Relaxed structures from a DFT study of these cases:
- MoOF4 adsorbed on amorphous MoO3 with 4.1 OH per nm² (a model of molybdenum's native oxide)
- the reaction O-H* + MoOF4 → O-MoOF3* + HF on amorphous MoO3 with 4.1 OH per nm² (a model of molybdenum's native oxide)
- the reaction O-H* + MoOF4 → O-MoF4(OH)* on amorphous MoO3 with 4.1 OH per nm² (a model of molybdenum's native oxide)
- the reaction MoOF4 → MoOF3* + F* on amorphous MoO3 with 4.1 OH per nm² (a model of molybdenum's native oxide)

They can include metastable forms and reference structures, such as a clean host or a free molecule. Learned potentials proposed many of the starting structures, and made any amorphous part.

A slab (F4H6Mo25O76), relaxed in r2SCAN+rVV10 with the first 43 atoms held:
111
Lattice="13 0 0 -6.5 11.2583 0 0 0 30" pbc="T T F"
O -2.15 4.494 6
O -0.95 9.185 7.228
O 8.567 1.091 7.396
Mo -2.117 4.834 7.626
O -1.539 6.527 7.747
O 6.435 5.624 7.984
O 9.152 5.327 8.115
O -0.499 4.086 8.322
O 10.257 3.019 8.43
O 5.812 8.746 8.506
O 2.169 2.164 8.592
O 3.189 4.625 8.637
Mo -1.074 8.255 8.609
O 0.763 7.199 8.722
Mo 8.962 1.84 8.828
O 2.924 8.847 8.979
O 7.749 3.328 9.081
Mo 7.602 5.463 9.164
O -2.623 8.65 9.317
O 4.824 2.537 9.488
Mo 2.947 3.269 9.6
O 0.022 9.267 9.84
O 9.829 0.616 9.915
O -0.38 1.605 9.936
O 7.693 7.056 9.885
Mo 1.635 8.255 9.87
Mo -0.29 3.282 9.985
O -5.095 9.765 10.029
O 7.378 1.193 10.089
Mo 6.277 8.704 10.109
O -2.503 11.09 10.23
Mo 6.331 2.698 10.397
O 1.331 3.843 10.587
O 6.424 4.612 10.554
O -1.199 6.78 10.633
O 5.244 7.024 10.683
O 5.21 9.742 10.908
Mo -3.538 9.984 10.949
O 9.081 5.018 10.977
O -1.529 3.874 11.064
O 2.178 7.141 11.236
O 3.85 4.557 11.278
O 2.118 9.838 11.312
O 3.044 2.05 11.44
Mo 9.033 0.249 11.625
O 9.095 2.444 11.689
Mo 4.908 5.757 11.889
O -2.711 8.584 11.979
O 5.979 2.444 12.056
Mo 9.683 4.035 12.269
Mo -1.51 7.226 12.261
O -4.074 10.902 12.349
O 7.1 8.374 12.4
O 10.324 0.184 12.681
O 7.554 0.525 12.847
O 0.153 7.744 12.778
O -2.124 5.726 12.929
O 0.868 2.04 13.021
Mo 2.781 1.702 13.129
O 6.095 5.058 13.077
O 3.921 6.677 13.076
Mo 1.965 7.108 13.212
O 11.119 3.064 13.484
O 4.583 0.738 13.588
O 8.628 4.369 13.615
O 3.349 3.104 13.858
O 1.501 5.649 13.906
Mo 6.301 1.185 13.985
Mo 7.081 8.387 14.14
Mo -0.508 2.247 14.24
O 2.243 8.285 14.428
O -1.929 7.955 14.458
O 6.581 2.861 14.636
O 7.18 6.669 14.7
O -4.494 9.139 14.801
O 5.679 9.24 14.802
O 11.991 0.692 14.909
O 2.204 0.766 14.882
Mo 6.762 4.771 14.898
H -2.234 10.684 14.861
H 2.921 9.491 15.077
O 6.593 0.241 15.337
O 0.056 3.233 15.503
O 3.37 10.27 15.538
O 5.347 4.962 15.749
H -0.827 4.73 15.849
O -2.426 10.366 15.765
O -1.573 5.342 16.038
Mo -2.437 8.363 16.054
O 8.018 4.653 16.228
Mo 4.96 10.517 16.354
Mo -4.305 11.093 16.419
O 10.204 2.927 16.487
O -3.57 6.842 16.521
H 8.492 7.027 16.72
O -6.046 10.751 16.656
Mo 9.889 4.596 16.782
O -1.09 8.154 17.006
H 10.69 1.569 17.077
F 6.876 7.322 17.295
O 10.998 0.66 17.398
O -3.747 9.377 17.39
O 5.014 9.245 17.507
O 2.577 0.965 17.585
H -4.377 9.031 18.045
F 4.48 6.708 18.07
O 9.921 4.766 18.448
Mo 5.85 7.611 18.883
F 7.165 8.933 19.161
O 6.481 6.403 19.821
F 4.762 8.465 20.077

A slab (F4H6Mo25O76), relaxed in r2SCAN+rVV10 with the first 43 atoms held:
111
Lattice="13 0 0 -6.5 11.2583 0 0 0 30" pbc="T T F"
O -2.15 4.494 6
O -0.95 9.185 7.228
O 8.567 1.091 7.396
Mo -2.117 4.834 7.626
O -1.539 6.527 7.747
O 6.435 5.624 7.984
O 9.152 5.327 8.115
O -0.499 4.086 8.322
O 10.257 3.019 8.43
O 5.812 8.746 8.506
O 2.169 2.164 8.592
O 3.189 4.625 8.637
Mo -1.074 8.255 8.609
O 0.763 7.199 8.722
Mo 8.962 1.84 8.828
O 2.924 8.847 8.979
O 7.749 3.328 9.081
Mo 7.602 5.463 9.164
O -2.623 8.65 9.317
O 4.824 2.537 9.488
Mo 2.947 3.269 9.6
O 0.022 9.267 9.84
O 9.829 0.616 9.915
O -0.38 1.605 9.936
O 7.693 7.056 9.885
Mo 1.635 8.255 9.87
Mo -0.29 3.282 9.985
O -5.095 9.765 10.029
O 7.378 1.193 10.089
Mo 6.277 8.704 10.109
O -2.503 11.09 10.23
Mo 6.331 2.698 10.397
O 1.331 3.843 10.587
O 6.424 4.612 10.554
O -1.199 6.78 10.633
O 5.244 7.024 10.683
O 5.21 9.742 10.908
Mo -3.538 9.984 10.949
O 9.081 5.018 10.977
O -1.529 3.874 11.064
O 2.178 7.141 11.236
O 3.85 4.557 11.278
O 2.118 9.838 11.312
O 3.045 2.051 11.44
Mo 9.033 0.249 11.624
O 9.095 2.445 11.688
Mo 4.908 5.757 11.89
O -2.712 8.583 11.979
O 5.979 2.445 12.056
Mo 9.684 4.035 12.268
Mo -1.51 7.226 12.261
O -4.073 10.902 12.349
O 7.098 8.383 12.404
O 10.323 0.184 12.681
O 7.554 0.526 12.846
O 0.152 7.744 12.777
O -2.125 5.727 12.93
O 0.866 2.036 13.019
Mo 2.781 1.704 13.129
O 6.094 5.059 13.076
O 3.921 6.678 13.077
Mo 1.966 7.11 13.213
O 11.118 3.064 13.484
O 4.582 0.744 13.59
O 8.626 4.366 13.614
O 3.344 3.109 13.857
O 1.5 5.653 13.91
Mo 6.302 1.186 13.985
Mo 7.084 8.389 14.143
Mo -0.508 2.244 14.238
O 2.244 8.29 14.425
O -1.927 7.958 14.458
O 6.588 2.861 14.636
O 7.199 6.667 14.69
O -4.493 9.146 14.802
O 5.68 9.233 14.813
O 11.993 0.689 14.909
O 2.204 0.769 14.883
Mo 6.777 4.773 14.894
H -2.232 10.69 14.86
H 2.924 9.49 15.082
O 6.595 0.24 15.336
O 0.06 3.23 15.5
O 3.373 10.266 15.548
O 5.363 4.966 15.747
H -0.817 4.736 15.847
O -2.424 10.371 15.764
O -1.562 5.347 16.041
Mo -2.431 8.368 16.055
O 8.033 4.654 16.227
Mo 4.963 10.518 16.36
Mo -4.302 11.096 16.419
O 10.218 2.93 16.486
O -3.56 6.846 16.528
H 8.501 7.031 16.719
O -6.043 10.755 16.659
Mo 9.901 4.598 16.784
O -1.079 8.161 17.003
H 10.697 1.575 17.075
F 6.881 7.343 17.266
O 11.003 0.665 17.399
O -3.741 9.381 17.391
O 5.015 9.252 17.521
O 2.578 0.969 17.585
F 4.487 6.711 18.044
H -4.371 9.033 18.045
O 9.932 4.766 18.45
Mo 5.861 7.6 18.865
F 7.176 8.918 19.162
O 6.504 6.373 19.771
F 4.78 8.427 20.083

A slab (F4H6Mo25O76), relaxed in r2SCAN+rVV10 with the first 43 atoms held:
111
Lattice="13 0 0 -6.5 11.2583 0 0 0 30" pbc="T T F"
O -2.15 4.494 6
O -0.95 9.185 7.228
O 8.567 1.091 7.396
Mo -2.117 4.834 7.626
O -1.539 6.527 7.747
O 6.435 5.624 7.984
O 9.152 5.327 8.115
O -0.499 4.086 8.322
O 10.257 3.019 8.43
O 5.812 8.746 8.506
O 2.169 2.164 8.592
O 3.189 4.625 8.637
Mo -1.074 8.255 8.609
O 0.763 7.199 8.722
Mo 8.962 1.84 8.828
O 2.924 8.847 8.979
O 7.749 3.328 9.081
Mo 7.602 5.463 9.164
O -2.623 8.65 9.317
O 4.824 2.537 9.488
Mo 2.947 3.269 9.6
O 0.022 9.267 9.84
O 9.829 0.616 9.915
O -0.38 1.605 9.936
O 7.693 7.056 9.885
Mo 1.635 8.255 9.87
Mo -0.29 3.282 9.985
O -5.095 9.765 10.029
O 7.378 1.193 10.089
Mo 6.277 8.704 10.109
O -2.503 11.09 10.23
Mo 6.331 2.698 10.397
O 1.331 3.843 10.587
O 6.424 4.612 10.554
O -1.199 6.78 10.633
O 5.244 7.024 10.683
O 5.21 9.742 10.908
Mo -3.538 9.984 10.949
O 9.081 5.018 10.977
O -1.529 3.874 11.064
O 2.178 7.141 11.236
O 3.85 4.557 11.278
O 2.118 9.838 11.312
O 3.026 2.053 11.451
Mo 9.035 0.249 11.622
O 9.088 2.437 11.669
Mo 4.909 5.76 11.892
O -2.719 8.579 11.973
O 5.974 2.448 12.056
Mo 9.674 4.027 12.259
Mo -1.521 7.218 12.262
O -4.086 10.901 12.346
O 7.11 8.275 12.385
O 10.329 0.189 12.672
O 7.546 0.516 12.838
O 0.141 7.729 12.785
O -2.135 5.717 12.929
Mo 2.764 1.702 13.14
O 0.863 2.079 13.06
O 6.093 5.122 13.133
O 3.912 6.679 13.067
Mo 1.948 7.078 13.215
O 11.063 3.039 13.5
O 4.571 0.719 13.575
O 8.57 4.368 13.554
O 3.372 3.085 13.872
O 1.494 5.594 13.861
Mo 6.287 1.158 13.974
Mo 7.073 8.369 14.122
Mo -0.541 2.262 14.259
O -1.951 7.966 14.448
O 2.207 8.213 14.47
O 6.582 2.836 14.624
O 5.666 9.256 14.696
O -4.513 9.148 14.774
H -2.265 10.7 14.846
O 11.956 0.74 14.943
O 2.173 0.765 14.893
Mo 6.819 4.722 14.904
O 7.202 6.699 14.861
H 2.871 9.517 15.103
O 6.581 0.214 15.325
O 3.344 10.332 15.437
O -0.09 3.275 15.564
O -2.451 10.381 15.752
H -1.142 4.443 15.884
O 5.464 4.9 15.852
O -1.899 5.08 16.044
H 8.478 6.911 16.02
Mo -2.471 8.379 16.046
O 8.193 4.561 16.102
Mo 4.917 10.402 16.353
Mo -4.352 11.079 16.425
O -3.662 6.91 16.497
O -6.087 10.686 16.636
O -1.17 8.057 17.034
Mo 9.756 4.781 17.246
O 4.899 9.022 17.284
O -3.734 9.4 17.384
H 10.749 1.377 17.479
O 10.982 0.435 17.58
O 2.474 0.961 17.598
O 10.043 3.155 17.562
H -4.156 8.91 18.114
F 8.224 5.178 18.509
O -2.434 5.641 18.695
F -4.082 7.645 19.334
Mo 9.452 6.046 20.21
F 9.551 4.266 20.688
F 7.83 6.134 21.069
O -2.457 6.704 21.269

A slab (F4H6Mo25O76), relaxed in r2SCAN+rVV10 with the first 43 atoms held:
111
Lattice="13 0 0 -6.5 11.2583 0 0 0 30" pbc="T T F"
O -2.15 4.494 6
O -0.95 9.185 7.228
O 8.567 1.091 7.396
Mo -2.117 4.834 7.626
O -1.539 6.527 7.747
O 6.435 5.624 7.984
O 9.152 5.327 8.115
O -0.499 4.086 8.322
O 10.257 3.019 8.43
O 5.812 8.746 8.506
O 2.169 2.164 8.592
O 3.189 4.625 8.637
Mo -1.074 8.255 8.609
O 0.763 7.199 8.722
Mo 8.962 1.84 8.828
O 2.924 8.847 8.979
O 7.749 3.328 9.081
Mo 7.602 5.463 9.164
O -2.623 8.65 9.317
O 4.824 2.537 9.488
Mo 2.947 3.269 9.6
O 0.022 9.267 9.84
O 9.829 0.616 9.915
O -0.38 1.605 9.936
O 7.693 7.056 9.885
Mo 1.635 8.255 9.87
Mo -0.29 3.282 9.985
O -5.095 9.765 10.029
O 7.378 1.193 10.089
Mo 6.277 8.704 10.109
O -2.503 11.09 10.23
Mo 6.331 2.698 10.397
O 1.331 3.843 10.587
O 6.424 4.612 10.554
O -1.199 6.78 10.633
O 5.244 7.024 10.683
O 5.21 9.742 10.908
Mo -3.538 9.984 10.949
O 9.081 5.018 10.977
O -1.529 3.874 11.064
O 2.178 7.141 11.236
O 3.85 4.557 11.278
O 2.118 9.838 11.312
O 3.046 2.05 11.441
Mo 9.029 0.248 11.622
O 9.072 2.452 11.72
Mo 4.911 5.757 11.89
O -2.722 8.579 11.97
O 5.967 2.432 12.051
Mo 9.68 4.044 12.277
Mo -1.506 7.234 12.259
O -4.079 10.899 12.349
O 7.006 8.329 12.468
O 10.311 0.188 12.689
O 7.527 0.48 12.822
O 0.155 7.76 12.776
O -2.112 5.735 12.929
O 0.865 2.056 13.007
Mo 2.778 1.706 13.128
O 6.103 5.05 13.076
O 3.93 6.683 13.075
Mo 1.978 7.154 13.216
O 11.12 3.09 13.473
O 4.563 0.746 13.611
O 8.639 4.419 13.628
O 3.333 3.112 13.857
Mo 6.306 1.149 13.981
O 1.52 5.723 13.972
Mo -0.498 2.29 14.233
Mo 6.981 8.38 14.205
O -1.946 7.985 14.439
O 2.275 8.376 14.379
O 6.702 2.806 14.589
O 7.001 6.668 14.817
O -4.557 9.102 14.823
O 11.998 0.747 14.921
O 2.16 0.772 14.879
Mo 6.751 4.731 14.89
O 5.623 9.306 14.856
H -2.254 10.728 14.874
H 2.922 9.601 15.078
O 6.587 0.195 15.328
O 0.071 3.294 15.48
O 3.335 10.382 15.559
O 5.313 4.714 15.723
H -0.832 4.801 15.824
O -2.471 10.383 15.766
O -1.589 5.401 16.002
Mo -2.475 8.385 16.03
O 7.993 4.664 16.24
O 10.202 2.976 16.403
Mo 4.919 10.622 16.394
Mo -4.338 11.112 16.421
O -3.61 6.85 16.479
F 4.617 7.058 16.59
Mo 9.878 4.638 16.745
H 8.449 7.028 16.662
O -6.081 10.793 16.697
H 10.672 1.697 17.035
O -1.137 8.184 16.996
O 10.978 0.793 17.397
F 6.981 7.712 17.398
O -3.808 9.369 17.385
O 2.585 0.981 17.574
O 4.906 9.384 17.585
H -4.566 8.888 17.754
Mo 5.306 7.267 18.292
O 9.941 4.768 18.412
O 5.705 5.699 18.65
F 3.637 7.403 19.018
F 6.051 8.178 19.707

A slab (F4H6Mo25O76), relaxed in r2SCAN+rVV10 with the first 43 atoms held:
111
Lattice="13 0 0 -6.5 11.2583 0 0 0 30" pbc="T T F"
O -2.15 4.494 6
O -0.95 9.185 7.228
O 8.567 1.091 7.396
Mo -2.117 4.834 7.626
O -1.539 6.527 7.747
O 6.435 5.624 7.984
O 9.152 5.327 8.115
O -0.499 4.086 8.322
O 10.257 3.019 8.43
O 5.812 8.746 8.506
O 2.169 2.164 8.592
O 3.189 4.625 8.637
Mo -1.074 8.255 8.609
O 0.763 7.199 8.722
Mo 8.962 1.84 8.828
O 2.924 8.847 8.979
O 7.749 3.328 9.081
Mo 7.602 5.463 9.164
O -2.623 8.65 9.317
O 4.824 2.537 9.488
Mo 2.947 3.269 9.6
O 0.022 9.267 9.84
O 9.829 0.616 9.915
O -0.38 1.605 9.936
O 7.693 7.056 9.885
Mo 1.635 8.255 9.87
Mo -0.29 3.282 9.985
O -5.095 9.765 10.029
O 7.378 1.193 10.089
Mo 6.277 8.704 10.109
O -2.503 11.09 10.23
Mo 6.331 2.698 10.397
O 1.331 3.843 10.587
O 6.424 4.612 10.554
O -1.199 6.78 10.633
O 5.244 7.024 10.683
O 5.21 9.742 10.908
Mo -3.538 9.984 10.949
O 9.081 5.018 10.977
O -1.529 3.874 11.064
O 2.178 7.141 11.236
O 3.85 4.557 11.278
O 2.118 9.838 11.312
O 3.042 2.052 11.45
Mo 9.025 0.251 11.621
O 9.081 2.448 11.699
Mo 4.909 5.76 11.887
O -2.716 8.588 11.972
O 5.971 2.442 12.055
Mo 9.675 4.037 12.274
Mo -1.507 7.236 12.258
O -4.086 10.902 12.347
O 7.1 8.267 12.355
O 10.327 0.198 12.66
O 7.538 0.513 12.847
O 0.163 7.739 12.766
O -2.142 5.756 12.94
O 0.854 2.054 13.007
Mo 2.75 1.691 13.131
O 6.107 5.11 13.108
O 3.916 6.671 13.072
Mo 1.948 7.061 13.214
O 11.104 3.112 13.506
O 4.566 0.716 13.604
O 8.604 4.388 13.604
O 1.479 5.57 13.835
O 3.341 3.073 13.882
Mo 6.283 1.163 13.984
Mo 7.056 8.373 14.091
Mo -0.515 2.275 14.241
O -1.868 8.036 14.429
O 2.199 8.173 14.492
O 6.559 2.851 14.63
O -4.516 9.146 14.725
O 5.644 9.254 14.658
O 7.163 6.706 14.829
O 11.968 0.738 14.895
O 2.141 0.751 14.889
Mo 6.754 4.739 14.908
H -2.247 10.734 14.933
H 2.836 9.513 15.028
O 6.579 0.229 15.343
O 3.299 10.35 15.327
O 0.073 3.233 15.519
O 5.36 4.941 15.799
O -2.476 10.376 15.815
H -0.78 4.67 15.915
H 8.514 6.856 15.969
Mo -2.454 8.37 16.017
O -1.508 5.309 16.098
O 8.045 4.624 16.188
O -3.574 6.805 16.326
Mo 4.849 10.447 16.275
Mo -4.404 11.038 16.401
O 10.216 2.937 16.601
O -6.136 10.656 16.616
Mo 9.916 4.615 16.805
O -1.169 8.115 17.042
H 10.672 1.459 17.135
O 4.791 9.1 17.267
O -3.873 9.266 17.327
O 10.91 0.533 17.423
O 2.453 0.873 17.611
H -4.6 8.718 17.659
F 7.018 7.321 17.795
O 4.374 6.483 18.38
O 9.896 4.885 18.461
F 6.699 5.001 18.684
Mo 5.858 6.584 19.087
F 5.981 8.238 19.877
F 5.603 5.909 20.771

A slab (F4H6Mo25O76), relaxed in r2SCAN+rVV10 with the first 43 atoms held:
111
Lattice="13 0 0 -6.5 11.2583 0 0 0 30" pbc="T T F"
O -2.15 4.494 6
O -0.95 9.185 7.228
O 8.567 1.091 7.396
Mo -2.117 4.834 7.626
O -1.539 6.527 7.747
O 6.435 5.624 7.984
O 9.152 5.327 8.115
O -0.499 4.086 8.322
O 10.257 3.019 8.43
O 5.812 8.746 8.506
O 2.169 2.164 8.592
O 3.189 4.625 8.637
Mo -1.074 8.255 8.609
O 0.763 7.199 8.722
Mo 8.962 1.84 8.828
O 2.924 8.847 8.979
O 7.749 3.328 9.081
Mo 7.602 5.463 9.164
O -2.623 8.65 9.317
O 4.824 2.537 9.488
Mo 2.947 3.269 9.6
O 0.022 9.267 9.84
O 9.829 0.616 9.915
O -0.38 1.605 9.936
O 7.693 7.056 9.885
Mo 1.635 8.255 9.87
Mo -0.29 3.282 9.985
O -5.095 9.765 10.029
O 7.378 1.193 10.089
Mo 6.277 8.704 10.109
O -2.503 11.09 10.23
Mo 6.331 2.698 10.397
O 1.331 3.843 10.587
O 6.424 4.612 10.554
O -1.199 6.78 10.633
O 5.244 7.024 10.683
O 5.21 9.742 10.908
Mo -3.538 9.984 10.949
O 9.081 5.018 10.977
O -1.529 3.874 11.064
O 2.178 7.141 11.236
O 3.85 4.557 11.278
O 2.118 9.838 11.312
O 3.039 2.049 11.447
Mo 9.004 0.253 11.618
O 9.06 2.462 11.721
Mo 4.913 5.758 11.884
O -2.714 8.587 11.973
O 5.959 2.446 12.051
Mo 9.685 4.044 12.273
Mo -1.503 7.24 12.258
O -4.085 10.898 12.346
O 7.113 8.242 12.356
O 10.301 0.214 12.664
O 7.498 0.488 12.829
O 0.165 7.743 12.77
O -2.13 5.757 12.94
O 0.847 2.048 12.999
Mo 2.753 1.711 13.134
O 6.13 5.118 13.099
O 3.918 6.66 13.073
Mo 1.947 7.046 13.215
O 11.098 3.116 13.5
O 4.554 0.748 13.623
O 8.622 4.442 13.606
O 1.467 5.552 13.817
O 3.313 3.119 13.854
Mo 6.287 1.157 14.001
Mo 7.044 8.364 14.089
Mo -0.518 2.273 14.236
O -1.883 8.045 14.437
O 2.193 8.142 14.506
O 6.738 2.834 14.566
O 5.628 9.258 14.609
O -4.532 9.135 14.737
O 11.952 0.743 14.895
O 2.12 0.777 14.889
Mo 6.834 4.722 14.866
O 7.126 6.703 14.869
H -2.267 10.785 14.942
H 2.813 9.503 15.028
O 6.59 0.201 15.339
O 3.277 10.345 15.304
O 0.073 3.233 15.509
O 5.393 4.75 15.754
O -2.506 10.406 15.814
H -0.752 4.701 15.905
H 8.531 6.868 15.956
Mo -2.459 8.402 16.023
O -1.485 5.333 16.098
O 8.091 4.644 16.169
Mo 4.828 10.427 16.256
F 4.588 2.192 16.38
O -3.582 6.843 16.374
Mo -4.435 11.062 16.397
O 10.249 2.947 16.614
O 6.845 10.624 16.577
F 2.895 4.055 16.831
Mo 9.955 4.624 16.82
O -1.168 8.151 17.04
H 10.677 1.424 17.155
O 4.785 9.058 17.21
O 10.898 0.494 17.432
O -3.849 9.324 17.356
O 2.325 0.905 17.623
Mo 4.444 3.543 17.682
H -4.505 8.812 17.841
F 6.276 3.318 17.883
F 4.647 5.26 18.312
O 9.941 4.891 18.473
O 3.887 2.752 19.02

A slab (F3H5Mo25O76), relaxed in r2SCAN+rVV10 with the first 43 atoms held:
109
Lattice="13 0 0 -6.5 11.2583 0 0 0 30" pbc="T T F"
O -2.15 4.494 6
O -0.95 9.185 7.228
O 8.567 1.091 7.396
Mo -2.117 4.834 7.626
O -1.539 6.527 7.747
O 6.435 5.624 7.984
O 9.152 5.327 8.115
O -0.499 4.086 8.322
O 10.257 3.019 8.43
O 5.812 8.746 8.506
O 2.169 2.164 8.592
O 3.189 4.625 8.637
Mo -1.074 8.255 8.609
O 0.763 7.199 8.722
Mo 8.962 1.84 8.828
O 2.924 8.847 8.979
O 7.749 3.328 9.081
Mo 7.602 5.463 9.164
O -2.623 8.65 9.317
O 4.824 2.537 9.488
Mo 2.947 3.269 9.6
O 0.022 9.267 9.84
O 9.829 0.616 9.915
O -0.38 1.605 9.936
O 7.693 7.056 9.885
Mo 1.635 8.255 9.87
Mo -0.29 3.282 9.985
O -5.095 9.765 10.029
O 7.378 1.193 10.089
Mo 6.277 8.704 10.109
O -2.503 11.09 10.23
Mo 6.331 2.698 10.397
O 1.331 3.843 10.587
O 6.424 4.612 10.554
O -1.199 6.78 10.633
O 5.244 7.024 10.683
O 5.21 9.742 10.908
Mo -3.538 9.984 10.949
O 9.081 5.018 10.977
O -1.529 3.874 11.064
O 2.178 7.141 11.236
O 3.85 4.557 11.278
O 2.118 9.838 11.312
O 3.049 2.059 11.416
Mo 9.001 0.255 11.62
O 9.068 2.451 11.704
Mo 4.914 5.758 11.889
O -2.732 8.572 11.967
O 5.975 2.466 12.054
Mo 9.686 4.036 12.268
Mo -1.512 7.226 12.267
O -4.105 10.898 12.342
O 7.092 8.243 12.374
O 10.288 0.206 12.68
O 7.496 0.496 12.839
O 0.163 7.745 12.757
O -2.111 5.715 12.92
O 0.838 1.952 12.98
Mo 2.766 1.691 13.087
O 6.13 5.13 13.107
O 3.911 6.663 13.07
Mo 1.94 7.065 13.21
O 4.532 0.794 13.52
O 11.114 3.051 13.486
O 8.638 4.403 13.614
O 1.467 5.575 13.827
O 3.219 3.11 13.862
Mo 6.241 1.137 13.983
Mo 7.06 8.358 14.103
Mo -0.517 2.193 14.214
O -1.879 7.945 14.417
O 2.2 8.172 14.496
O 6.631 2.82 14.607
O -4.549 9.244 14.722
O 5.629 9.206 14.666
O 11.991 0.642 14.885
O 2.176 0.723 14.91
Mo 6.789 4.695 14.898
O 7.208 6.713 14.857
H 2.805 9.436 15.112
O 6.5 0.165 15.32
O 3.281 10.267 15.439
O 0.111 3.144 15.478
O 5.379 4.9 15.761
H -0.72 4.603 15.897
H 8.602 6.783 15.922
O -2.484 10.234 15.904
Mo -2.376 8.333 16.036
O -1.444 5.244 16.078
O 8.054 4.595 16.202
Mo -4.279 10.85 16.25
F 4.464 2.108 16.308
O -3.508 6.722 16.326
Mo 4.875 10.409 16.274
O 10.241 2.881 16.48
O -5.996 10.616 16.576
Mo 9.963 4.559 16.758
O -1.065 8.064 17.027
H 10.759 1.431 17.098
O -3.94 9.09 17.327
O 4.946 9.091 17.3
O 11.029 0.523 17.423
O 2.768 0.723 17.62
H -4.657 8.538 17.658
F 6.343 1.484 17.833
Mo 4.511 1.367 18.021
O 9.978 4.744 18.423
F -1.71 11.095 18.998
O 4.177 2.579 19.093

A slab (F3H5Mo25O76), relaxed in r2SCAN+rVV10 with the first 43 atoms held:
109
Lattice="13 0 0 -6.5 11.2583 0 0 0 30" pbc="T T F"
O -2.15 4.494 6
O -0.95 9.185 7.228
O 8.567 1.091 7.396
Mo -2.117 4.834 7.626
O -1.539 6.527 7.747
O 6.435 5.624 7.984
O 9.152 5.327 8.115
O -0.499 4.086 8.322
O 10.257 3.019 8.43
O 5.812 8.746 8.506
O 2.169 2.164 8.592
O 3.189 4.625 8.637
Mo -1.074 8.255 8.609
O 0.763 7.199 8.722
Mo 8.962 1.84 8.828
O 2.924 8.847 8.979
O 7.749 3.328 9.081
Mo 7.602 5.463 9.164
O -2.623 8.65 9.317
O 4.824 2.537 9.488
Mo 2.947 3.269 9.6
O 0.022 9.267 9.84
O 9.829 0.616 9.915
O -0.38 1.605 9.936
O 7.693 7.056 9.885
Mo 1.635 8.255 9.87
Mo -0.29 3.282 9.985
O -5.095 9.765 10.029
O 7.378 1.193 10.089
Mo 6.277 8.704 10.109
O -2.503 11.09 10.23
Mo 6.331 2.698 10.397
O 1.331 3.843 10.587
O 6.424 4.612 10.554
O -1.199 6.78 10.633
O 5.244 7.024 10.683
O 5.21 9.742 10.908
Mo -3.538 9.984 10.949
O 9.081 5.018 10.977
O -1.529 3.874 11.064
O 2.178 7.141 11.236
O 3.85 4.557 11.278
O 2.118 9.838 11.312
O 3.05 2.067 11.435
Mo 9.004 0.254 11.616
O 9.078 2.453 11.693
Mo 4.918 5.755 11.888
O -2.728 8.578 11.97
O 5.968 2.468 12.053
Mo 9.686 4.035 12.266
Mo -1.51 7.231 12.266
O -4.108 10.896 12.342
O 7.104 8.235 12.365
O 10.29 0.21 12.678
O 7.492 0.515 12.802
O 0.165 7.732 12.764
O -2.123 5.73 12.927
O 0.839 1.945 12.991
Mo 2.766 1.676 13.101
O 6.129 5.119 13.106
O 3.91 6.655 13.071
Mo 1.938 7.028 13.208
O 4.53 0.768 13.528
O 11.122 3.064 13.485
O 8.634 4.39 13.614
O 1.461 5.521 13.779
O 3.231 3.077 13.901
Mo 6.243 1.116 13.974
Mo 7.067 8.354 14.094
Mo -0.525 2.184 14.216
O -1.871 7.998 14.44
O 2.176 8.1 14.528
O 6.62 2.796 14.625
O 5.624 9.193 14.64
O -4.545 9.254 14.711
O 7.212 6.709 14.845
O 11.959 0.63 14.865
O 2.158 0.7 14.925
Mo 6.786 4.677 14.898
H 2.754 9.395 15.072
O 6.551 0.085 15.249
O 3.233 10.244 15.355
O 0.105 3.112 15.494
O 5.378 4.899 15.757
H -0.702 4.58 15.917
H 8.618 6.759 15.881
O -2.483 10.252 16.041
O -1.422 5.228 16.086
Mo -2.386 8.342 16.063
O 8.049 4.591 16.199
Mo 4.806 10.39 16.224
O -3.496 6.698 16.292
Mo -4.349 10.827 16.265
F 4.689 1.808 16.508
O 10.227 2.879 16.452
O -6.065 10.602 16.565
Mo 9.97 4.559 16.746
H 10.698 1.413 17.057
O -1.091 8.032 17.064
O 4.86 9.067 17.245
O -4.029 9.034 17.293
O 10.946 0.497 17.377
H -4.751 8.462 17.578
O 2.686 0.646 17.666
F 6.338 0.447 17.897
Mo 4.549 0.819 18.09
O 9.98 4.727 18.412
F -2.094 10.489 19.009
O 4.524 1.976 19.27
